Relaxed structures: R-3m RbLaO2(10-11) on R3m InSe(0001)

4 cells of RbLaO2(10-11) on 7 of InSe(0001), with [01-1-1] along [10-10]; the film is strained by +3.0% and −2.8% in the plane and +0.4% along its normal. The learned potential PET-MAD placed the film on the substrate, for up to three pairs of terminations. DFT then relaxed up to 6 Å on each side of the interface, with the rest of the substrate held and the rest of the film rigid, and the same atoms of each slab alone.

The interface (42 In, 24 La, 48 O, 24 Rb and 42 Se atoms), relaxed in r2SCAN+rVV10:
180
Lattice="0 6.9663 0 -14.077 -3.4832 0 0 0 57.6" pbc="T T F"
Se -14.072 -3.477 6.905
Se -12.061 0.006 6.905
Se -8.039 0.006 6.905
Se -4.017 0.006 6.905
Se -10.05 3.489 6.905
Se -6.028 3.489 6.905
Se -2.006 3.489 6.905
In -14.072 -1.155 8.178
In -10.05 -1.155 8.178
In -6.028 -1.155 8.178
In -12.061 2.328 8.178
In -8.039 2.328 8.178
In -4.017 2.328 8.178
In -2.006 5.812 8.178
In -10.055 -1.161 10.974
In -6.033 -1.161 10.974
In -12.066 2.322 10.974
In -8.044 2.322 10.974
In -4.022 2.322 10.974
In 0 2.322 10.974
In -2.011 5.805 10.974
Se -12.066 0 12.245
Se -8.044 0 12.245
Se -4.022 0 12.245
Se 0 0 12.245
Se -10.055 3.483 12.245
Se -6.033 3.483 12.245
Se -2.011 3.483 12.245
Se -10.055 -1.161 15.349
Se -6.033 -1.161 15.349
Se -12.066 2.322 15.349
Se -8.044 2.322 15.349
Se -4.022 2.322 15.349
Se 0 2.322 15.349
Se -2.011 5.805 15.349
In -12.066 -2.322 16.618
In -10.055 1.161 16.618
In -6.033 1.161 16.618
In -2.011 1.161 16.618
In -8.044 4.644 16.618
In -4.022 4.644 16.618
In 0 4.644 16.618
In -12.066 -2.322 19.406
In -10.055 1.161 19.406
In -6.033 1.161 19.406
In -2.011 1.161 19.406
In -8.044 4.644 19.406
In -4.022 4.644 19.406
In 0 4.644 19.406
Se -10.055 -1.161 20.677
Se -6.033 -1.161 20.677
Se -12.066 2.322 20.677
Se -8.044 2.322 20.677
Se -4.022 2.322 20.677
Se 0 2.322 20.677
Se -2.011 5.805 20.677
Se -12.066 -2.322 23.781
Se -10.055 1.161 23.781
Se -6.033 1.161 23.781
Se -2.011 1.161 23.781
Se -8.044 4.644 23.781
Se -4.022 4.644 23.781
Se 0 4.644 23.781
In -14.071 -3.481 25.043
In -12.072 -0.009 25.038
In -10.053 3.492 25.037
In -2.013 3.484 25.027
In -8.037 -0.006 25.05
In -4.026 0.001 25.053
In -6.035 3.483 25.057
In -14.067 -3.461 27.828
In -12.124 -0.082 27.819
In -8.004 -0.023 27.845
In -10.089 3.514 27.815
In -2.027 3.462 27.803
In -4.042 0.012 27.853
In -6.058 3.432 27.858
Se -10.106 1.135 28.965
Se -2.01 1.145 29.108
Se -8.059 4.617 29.143
Se -4.034 4.636 29.103
Se -0.013 4.65 29.069
Se -12.074 -2.347 29.178
Se -6.038 1.141 29.189
Rb -1.831 3.418 31.742
Rb -8.628 1.782 31.779
O -13.668 -1.525 32.486
O -9.945 -0.625 32.468
O -6.586 0.204 32.51
O -2.937 1.061 32.481
La -11.538 -2.196 33.121
La -4.486 -0.523 33.133
La -7.953 -1.541 33.161
La -0.903 0.185 33.161
O -9.414 3.629 33.922
O -2.358 5.332 33.934
O -12.861 2.86 34.005
O -5.839 4.552 34.014
Rb -10.633 1.104 34.587
Rb -3.586 2.792 34.637
Rb -14.019 0.188 34.682
Rb -6.966 1.903 34.737
O -11.68 -1.571 35.385
O -8.154 -0.778 35.4
O -4.636 0.137 35.391
O -1.124 0.955 35.391
La -13.092 3.572 36.283
La -9.586 4.42 36.269
La -6.056 5.297 36.286
La -2.54 6.144 36.273
O -7.492 3.523 37.145
O -0.444 5.269 37.143
O -10.999 2.658 37.152
O -3.958 4.384 37.159
Rb -12.155 0.027 37.873
Rb -8.636 0.898 37.873
Rb -5.117 1.769 37.873
Rb -1.598 2.64 37.873
O -13.311 -2.592 38.6
O -9.792 -1.722 38.6
O -6.272 -0.851 38.6
O -2.753 0.02 38.6
La -11.208 3.466 39.469
La -7.689 4.337 39.469
La -4.17 5.208 39.469
La -0.651 6.079 39.469
O -12.625 1.687 40.337
O -9.106 2.558 40.337
O -5.587 3.429 40.337
O -2.067 4.3 40.337
Rb -13.774 -0.931 41.065
Rb -10.255 -0.06 41.065
Rb -6.736 0.811 41.065
Rb -3.216 1.681 41.065
O -11.411 -2.68 41.793
O -7.891 -1.809 41.793
O -4.372 -0.938 41.793
O -0.853 -0.068 41.793
La -12.827 2.508 42.661
La -9.308 3.379 42.661
La -5.789 4.25 42.661
La -2.269 5.121 42.661
O -10.725 1.6 43.53
O -7.205 2.471 43.53
O -3.686 3.342 43.53
O -0.167 4.212 43.53
Rb -11.874 -1.018 44.258
Rb -8.354 -0.147 44.258
Rb -4.835 0.723 44.258
Rb -1.316 1.594 44.258
O -13.029 3.328 44.985
O -9.51 4.199 44.985
O -5.991 5.07 44.985
O -2.472 5.941 44.985
La -10.944 2.411 45.847
La -3.906 4.153 45.847
La -7.415 3.309 45.865
La -0.377 5.051 45.865
O -12.364 0.593 46.715
O -8.834 1.537 46.695
O -5.325 2.335 46.715
O -1.796 3.278 46.695
Rb -9.981 -1.204 47.486
Rb -2.943 0.538 47.486
Rb -13.411 -2.097 47.564
Rb -6.373 -0.355 47.564
O -11.168 3.14 48.106
O -4.129 4.882 48.106
O -7.594 4.112 48.186
O -0.555 5.854 48.186
La -9.041 2.273 48.946
La -2.003 4.015 48.946
La -12.496 1.217 48.986
La -5.458 2.958 48.986
O -14.069 -0.332 49.693
O -10.391 0.533 49.651
O -7.03 1.409 49.693
O -3.352 2.275 49.651
Rb -8.228 -0.804 50.737
Rb -1.19 0.937 50.737

The strained slab of R-3m RbLaO2(10-11) alone (24 La, 48 O and 24 Rb atoms), relaxed in r2SCAN+rVV10:
96
Lattice="0 6.9663 0 -14.077 -3.4832 0 0 0 33.6" pbc="T T F"
Rb -8.793 1.574 7.193
Rb -1.759 3.331 7.213
O -13.686 -1.502 8.21
O -9.972 -0.629 8.172
O -6.647 0.236 8.206
O -2.935 1.117 8.178
La -11.562 -2.166 8.891
La -7.973 -1.516 8.934
La -4.524 -0.424 8.891
La -0.935 0.229 8.934
O -9.441 3.648 9.663
O -2.402 5.389 9.661
O -12.882 2.886 9.765
O -5.843 4.627 9.766
Rb -10.633 1.139 10.32
Rb -3.597 2.879 10.326
Rb -14.07 0.228 10.398
Rb -7.034 1.97 10.393
O -11.701 -1.536 11.144
O -4.663 0.206 11.145
O -8.185 -0.746 11.155
O -1.147 0.996 11.157
La -13.114 3.601 12.035
La -9.609 4.45 12.024
La -6.076 5.343 12.035
La -2.57 6.191 12.024
O -11.019 2.689 12.911
O -7.514 3.566 12.895
O -3.98 4.431 12.911
O -0.476 5.308 12.895
Rb -12.179 0.066 13.62
Rb -8.66 0.936 13.62
Rb -5.141 1.807 13.62
Rb -1.621 2.678 13.62
O -13.335 -2.554 14.348
O -9.816 -1.683 14.348
O -6.296 -0.813 14.348
O -2.777 0.058 14.348
La -11.232 3.505 15.216
La -7.713 4.375 15.216
La -4.194 5.246 15.216
La -0.674 6.117 15.216
O -12.649 1.726 16.085
O -9.13 2.596 16.085
O -5.61 3.467 16.085
O -2.091 4.338 16.085
Rb -13.798 -0.893 16.812
Rb -10.279 -0.022 16.812
Rb -6.759 0.849 16.812
Rb -3.24 1.72 16.812
O -11.434 -2.641 17.54
O -7.915 -1.771 17.54
O -4.396 -0.9 17.54
O -0.876 -0.029 17.54
La -12.851 2.547 18.409
La -9.332 3.417 18.409
La -5.812 4.288 18.409
La -2.293 5.159 18.409
O -10.748 1.638 19.277
O -7.229 2.509 19.277
O -3.71 3.38 19.277
O -0.191 4.251 19.277
Rb -11.897 -0.98 20.005
Rb -8.378 -0.109 20.005
Rb -4.859 0.762 20.005
Rb -1.34 1.632 20.005
O -13.053 3.367 20.733
O -9.534 4.237 20.733
O -6.014 5.108 20.733
O -2.495 5.979 20.733
La -10.968 2.449 21.595
La -7.439 3.348 21.612
La -3.929 4.191 21.595
La -0.401 5.089 21.612
O -8.858 1.575 22.443
O -1.82 3.317 22.443
O -12.388 0.631 22.462
O -5.349 2.373 22.462
Rb -10.005 -1.165 23.233
Rb -2.967 0.576 23.233
Rb -13.435 -2.058 23.311
Rb -6.396 -0.317 23.311
O -11.191 3.178 23.854
O -7.618 4.15 23.933
O -4.153 4.92 23.854
O -0.579 5.892 23.933
La -12.52 1.255 24.733
La -9.065 2.311 24.694
La -5.481 2.997 24.733
La -2.026 4.053 24.694
O -10.414 0.572 25.398
O -7.054 1.448 25.44
O -3.376 2.313 25.398
O -0.015 3.189 25.44
Rb -8.252 -0.766 26.485
Rb -1.213 0.976 26.485
